Relaxed structures: I4/mcm Fe2B(001) on Pm-3n Nb3Te(100)

1 cell of Fe2B(001) on 1 of Nb3Te(100), with [100] along [010]; the film is strained by +3.4% and +3.4% in the plane and −3.7% along its normal. The learned potential PET-MAD placed the film on the substrate, for up to three pairs of terminations. DFT then relaxed up to 6 Å on each side of the interface, with the rest of the substrate held and the rest of the film rigid, and the same atoms of each slab alone.

The interface (12 B, 24 Fe, 15 Nb and 5 Te atoms), relaxed in r2SCAN+rVV10:
56
Lattice="5.2535 0 0 0 5.2535 0 0 0 38.4" pbc="T T F"
Te 2.629 2.62 6.845
Nb 1.25 5.246 7.222
Nb 4.002 5.251 7.224
Nb 0.003 2.622 8.217
Nb 2.627 1.316 9.604
Nb 2.627 3.936 9.602
Te 0.001 0 9.732
Nb 0 2.625 10.915
Nb 1.313 0 12.261
Nb 3.94 0 12.261
Te 2.627 2.627 12.261
Nb 0 2.626 13.568
Nb 2.626 1.31 14.87
Nb 2.627 3.943 14.87
Te 0 5.253 14.911
Nb 0 2.626 16.152
Te 2.626 2.626 17.472
Nb 3.959 0.008 17.611
Nb 1.293 5.244 17.613
Nb 0 2.626 18.79
B 2.629 0.003 19.587
Fe 0.886 0.82 20.34
Fe 4.374 4.439 20.338
Fe 3.45 1.746 20.356
Fe 1.808 3.512 20.353
B 0.003 2.629 21.315
B 2.63 0.001 21.426
Fe 4.386 0.894 22.392
Fe 1.734 1.759 22.382
Fe 3.526 3.499 22.382
Fe 0.874 4.363 22.391
B 2.63 0.002 23.396
B 0.003 2.629 23.424
Fe 0.884 0.875 24.436
Fe 3.504 1.751 24.434
Fe 1.755 3.507 24.434
Fe 4.375 4.383 24.436
B 2.63 0.002 25.467
B 0.003 2.629 25.467
Fe 4.379 0.88 26.484
Fe 1.752 1.751 26.484
Fe 3.507 3.506 26.484
Fe 0.88 4.378 26.484
B 2.63 0.002 27.501
B 0.003 2.629 27.501
Fe 0.88 0.88 28.518
Fe 3.507 1.751 28.518
Fe 1.752 3.506 28.518
Fe 4.379 4.378 28.518
B 2.63 0.002 29.535
B 0.003 2.629 29.535
Fe 4.379 0.88 30.552
Fe 1.752 1.751 30.552
Fe 3.507 3.506 30.552
Fe 0.88 4.378 30.552
B 0.003 2.629 31.569

The slab of Pm-3n Nb3Te(100) alone (15 Nb and 5 Te atoms), relaxed in r2SCAN+rVV10:
20
Lattice="5.2535 0 0 0 5.2535 0 0 0 25.6" pbc="T T F"
Te 2.629 2.62 6.897
Nb 1.25 5.246 7.274
Nb 4.002 5.251 7.277
Nb 0.003 2.622 8.27
Nb 2.627 1.316 9.657
Nb 2.627 3.936 9.654
Te 0.001 0 9.784
Nb 0 2.625 10.967
Nb 1.313 0 12.313
Nb 3.94 0 12.313
Te 2.627 2.627 12.313
Nb 0 2.627 13.624
Te 0 0 14.913
Nb 2.627 1.328 14.969
Nb 2.627 3.927 14.97
Nb 0 2.628 16.254
Nb 1.26 5.251 17.498
Nb 3.993 5.251 17.498
Te 2.627 2.623 17.682
Nb 0 2.642 18.73

The strained slab of I4/mcm Fe2B(001) alone (12 B and 24 Fe atoms), relaxed in r2SCAN+rVV10:
36
Lattice="5.2535 0 0 0 5.2535 0 0 0 25.6" pbc="T T F"
B 2.63 0.005 6.98
Fe 0.911 0.883 7.662
Fe 3.507 1.724 7.663
Fe 1.752 3.54 7.662
Fe 4.348 4.381 7.663
B 0.003 2.632 8.678
B 2.629 0.005 8.789
Fe 4.387 0.891 9.714
Fe 1.743 1.762 9.714
Fe 3.516 3.501 9.714
Fe 0.872 4.372 9.714
B 2.63 0.005 10.739
B 0.003 2.632 10.727
Fe 0.88 0.879 11.769
Fe 3.504 1.755 11.769
Fe 1.756 3.509 11.769
Fe 4.379 4.385 11.769
B 2.63 0.005 12.8
B 0.003 2.632 12.8
Fe 4.379 0.883 13.817
Fe 1.752 1.754 13.817
Fe 3.507 3.509 13.817
Fe 0.88 4.381 13.817
B 2.63 0.005 14.834
B 0.003 2.632 14.834
Fe 0.88 0.883 15.851
Fe 3.507 1.754 15.851
Fe 1.752 3.509 15.851
Fe 4.379 4.381 15.851
B 2.63 0.005 16.868
B 0.003 2.632 16.868
Fe 4.379 0.883 17.885
Fe 1.752 1.754 17.885
Fe 3.507 3.509 17.885
Fe 0.88 4.381 17.885
B 0.003 2.632 18.902

The interface (12 B, 24 Fe, 15 Nb and 5 Te atoms), relaxed in r2SCAN+rVV10:
56
Lattice="5.2535 0 0 0 5.2535 0 0 0 38.4" pbc="T T F"
Te 2.629 2.62 7.126
Nb 1.25 5.246 7.503
Nb 4.002 5.251 7.506
Nb 0.003 2.622 8.498
Nb 2.627 1.316 9.886
Nb 2.627 3.936 9.883
Te 0.001 0 10.013
Nb 0 2.625 11.196
Nb 1.313 0 12.542
Nb 3.94 0 12.542
Te 2.627 2.627 12.542
Nb 0.002 2.618 13.835
Nb 2.599 1.304 15.148
Nb 2.599 3.943 15.145
Te 5.206 5.245 15.227
Nb 0.02 2.614 16.447
Te 2.687 2.609 17.707
Nb 1.286 5.191 17.924
Nb 3.962 5.216 18.554
Nb 0.11 2.467 19.071
B 0.516 4.513 20.152
B 3.356 1.841 20.265
Fe 2.266 0.204 20.876
Fe 4.997 0.969 21.121
Fe 1.586 2.83 21.08
Fe 4.057 3.66 21.072
B 3.256 1.85 22.126
B 0.615 4.491 22.081
Fe 4.118 0.09 23.124
Fe 1.509 0.971 23.098
Fe 5.018 2.733 23.102
Fe 2.38 3.626 23.133
B 3.25 1.863 24.131
B 0.62 4.493 24.144
Fe 2.37 0.12 25.167
Fe 4.997 0.992 25.167
Fe 1.498 2.747 25.167
Fe 4.125 3.618 25.167
B 3.247 1.869 26.184
B 0.621 4.496 26.184
Fe 4.125 0.12 27.201
Fe 1.498 0.992 27.201
Fe 4.997 2.747 27.201
Fe 2.37 3.618 27.201
B 3.247 1.869 28.218
B 0.621 4.496 28.218
Fe 2.37 0.12 29.235
Fe 4.997 0.992 29.235
Fe 1.498 2.747 29.235
Fe 4.125 3.618 29.235
B 3.247 1.869 30.252
B 0.621 4.496 30.252
Fe 4.125 0.12 31.269
Fe 1.498 0.992 31.269
Fe 4.997 2.747 31.269
Fe 2.37 3.618 31.269

The strained slab of I4/mcm Fe2B(001) alone (12 B and 24 Fe atoms), relaxed in r2SCAN+rVV10:
36
Lattice="5.2535 0 0 0 5.2535 0 0 0 25.6" pbc="T T F"
B 3.23 1.868 7.514
B 0.604 4.495 7.514
Fe 2.335 0.137 8.137
Fe 4.961 0.973 8.137
Fe 1.499 2.763 8.137
Fe 4.126 3.599 8.137
B 3.23 1.868 9.319
B 0.603 4.495 9.319
Fe 4.103 0.115 10.24
Fe 1.476 0.995 10.24
Fe 4.984 2.741 10.24
Fe 2.357 3.622 10.24
B 3.23 1.868 11.258
B 0.603 4.495 11.258
Fe 2.353 0.119 12.291
Fe 4.979 0.991 12.291
Fe 1.481 2.746 12.291
Fe 4.108 3.618 12.291
B 3.23 1.868 13.309
B 0.604 4.495 13.309
Fe 4.108 0.119 14.325
Fe 1.481 0.991 14.325
Fe 4.979 2.746 14.325
Fe 2.353 3.618 14.325
B 3.23 1.868 15.342
B 0.604 4.495 15.342
Fe 2.353 0.119 16.359
Fe 4.979 0.991 16.359
Fe 1.481 2.746 16.359
Fe 4.108 3.618 16.359
B 3.23 1.868 17.376
B 0.604 4.495 17.376
Fe 4.108 0.119 18.393
Fe 1.481 0.991 18.393
Fe 4.979 2.746 18.393
Fe 2.353 3.618 18.393

The interface (12 B, 24 Fe, 15 Nb and 5 Te atoms), relaxed in r2SCAN+rVV10:
56
Lattice="5.2535 0 0 0 5.2535 0 0 0 38.4" pbc="T T F"
Te 2.629 2.62 6.959
Nb 1.25 5.246 7.336
Nb 4.002 5.251 7.338
Nb 0.003 2.622 8.331
Nb 2.627 1.316 9.719
Nb 2.627 3.936 9.716
Te 0.001 0 9.846
Nb 0 2.625 11.029
Nb 1.313 0 12.375
Nb 3.94 0 12.375
Te 2.627 2.627 12.375
Nb 5.235 2.614 13.671
Nb 2.588 1.291 14.973
Nb 2.587 3.907 14.993
Te 5.211 5.234 15.004
Nb 5.203 2.598 16.239
Te 2.604 2.546 17.619
Nb 1.191 5.192 17.632
Nb 3.869 5.203 17.686
Nb 0.024 2.577 18.803
Fe 2.274 3.762 20.11
Fe 1.533 0.917 20.212
Fe 4.838 4.667 20.279
Fe 3.794 1.867 20.53
B 0.474 2.726 21.224
B 3.086 0.064 21.453
Fe 3.969 3.586 22.326
Fe 1.324 4.433 22.306
Fe 4.86 0.955 22.376
Fe 2.168 1.847 22.355
B 3.063 0.09 23.362
B 0.438 2.727 23.377
Fe 1.308 0.967 24.403
Fe 3.943 1.851 24.393
Fe 2.187 3.597 24.385
Fe 4.816 4.469 24.393
B 3.066 0.092 25.42
B 0.44 2.718 25.42
Fe 4.816 0.969 26.437
Fe 2.189 1.841 26.437
Fe 3.944 3.596 26.437
Fe 1.317 4.468 26.437
B 3.066 0.092 27.454
B 0.44 2.718 27.454
Fe 1.317 0.969 28.471
Fe 3.944 1.841 28.471
Fe 2.189 3.596 28.471
Fe 4.816 4.468 28.471
B 3.066 0.092 29.488
B 0.44 2.718 29.488
Fe 4.816 0.969 30.505
Fe 2.189 1.841 30.505
Fe 3.944 3.596 30.505
Fe 1.317 4.468 30.505
B 3.066 0.092 31.522
B 0.44 2.718 31.522

The strained slab of I4/mcm Fe2B(001) alone (12 B and 24 Fe atoms), relaxed in r2SCAN+rVV10:
36
Lattice="5.2535 0 0 0 5.2535 0 0 0 25.6" pbc="T T F"
Fe 1.291 0.972 7.167
Fe 3.918 1.809 7.167
Fe 2.128 3.598 7.167
Fe 4.755 4.435 7.167
B 3.023 0.077 8.194
B 0.396 2.703 8.194
Fe 4.769 0.957 9.207
Fe 2.143 1.823 9.207
Fe 3.903 3.584 9.207
Fe 1.277 4.45 9.207
B 3.023 0.077 10.22
B 0.396 2.703 10.22
Fe 1.274 0.955 11.263
Fe 3.901 1.825 11.263
Fe 2.145 3.582 11.263
Fe 4.772 4.452 11.263
B 3.023 0.077 12.291
B 0.396 2.703 12.291
Fe 4.772 0.954 13.309
Fe 2.146 1.826 13.309
Fe 3.901 3.581 13.309
Fe 1.274 4.453 13.309
B 3.023 0.077 14.325
B 0.396 2.703 14.325
Fe 1.274 0.954 15.342
Fe 3.901 1.826 15.342
Fe 2.146 3.581 15.342
Fe 4.772 4.453 15.342
B 3.023 0.077 16.359
B 0.396 2.703 16.359
Fe 4.772 0.954 17.376
Fe 2.146 1.826 17.376
Fe 3.901 3.581 17.376
Fe 1.274 4.453 17.376
B 3.023 0.077 18.393
B 0.396 2.703 18.393
